Relaxed point defects in Ti5N6 (C2/m)

Each is one defect in a periodic cell, named by the atoms that it adds and removes. Nearby atoms may have rearranged, and its site needn't be the most stable one. Unless it was free, the lattice is the bulk crystal's, which may come from another functional.

One interstitial He atom (HeN12Ti10), relaxed in r2SCAN with the lattice free:
23
Lattice="-0.8637 -4.4613 -4.8468 1.7274 0 9.6935 -3.4346 0 9.6873" pbc="T T T"
N -0.904 -2.916 -1.322
Ti -0.857 -3.034 2.342
N -2.632 -2.898 3.507
N -0.04 -1.545 3.525
Ti -1.717 -1.48 4.771
N -0.803 -2.898 6.034
N -0.919 0 6.012
Ti -2.578 -3.034 7.199
Ti 0.007 -1.427 7.189
N -1.768 -1.564 8.354
N 0.958 0 8.366
Ti -0.854 -2.981 9.617
Ti -3.435 -1.497 9.614
He -0.854 0 9.618
N -2.531 -2.916 10.863
N 0.061 -1.564 10.881
N -2.665 0 10.869
Ti -1.714 -1.427 12.046
Ti 0.872 0 12.052
N -0.788 0 13.223
Ti -2.571 -2.964 14.461
N -1.667 -1.545 15.71
Ti -0.852 0 16.876
